Relaxed surfaces of ScSb (Fm-3m)

Miller indices refer to the conventional cell with roughly a = 5.8 Å. A slab's termination, or an adsorbate's site, needn't be the most stable one. Unless it was free, the lattice is the bulk crystal's, which may come from another functional.

A (100) slab (5 Sb and 5 Sc atoms), relaxed in r2SCAN+rVV10:
10
Lattice="4.1433 0 0 0 4.1433 0 0 0 26.6189" pbc="T T F"
Sb 2.072 2.072 7.325
Sc 0 0 7.567
Sc 2.072 2.072 10.343
Sb 0 0 10.404
Sc 0 0 13.309
Sb 2.072 2.072 13.309
Sb 0 0 16.215
Sc 2.072 2.072 16.276
Sc 0 0 19.052
Sb 2.072 2.072 19.294
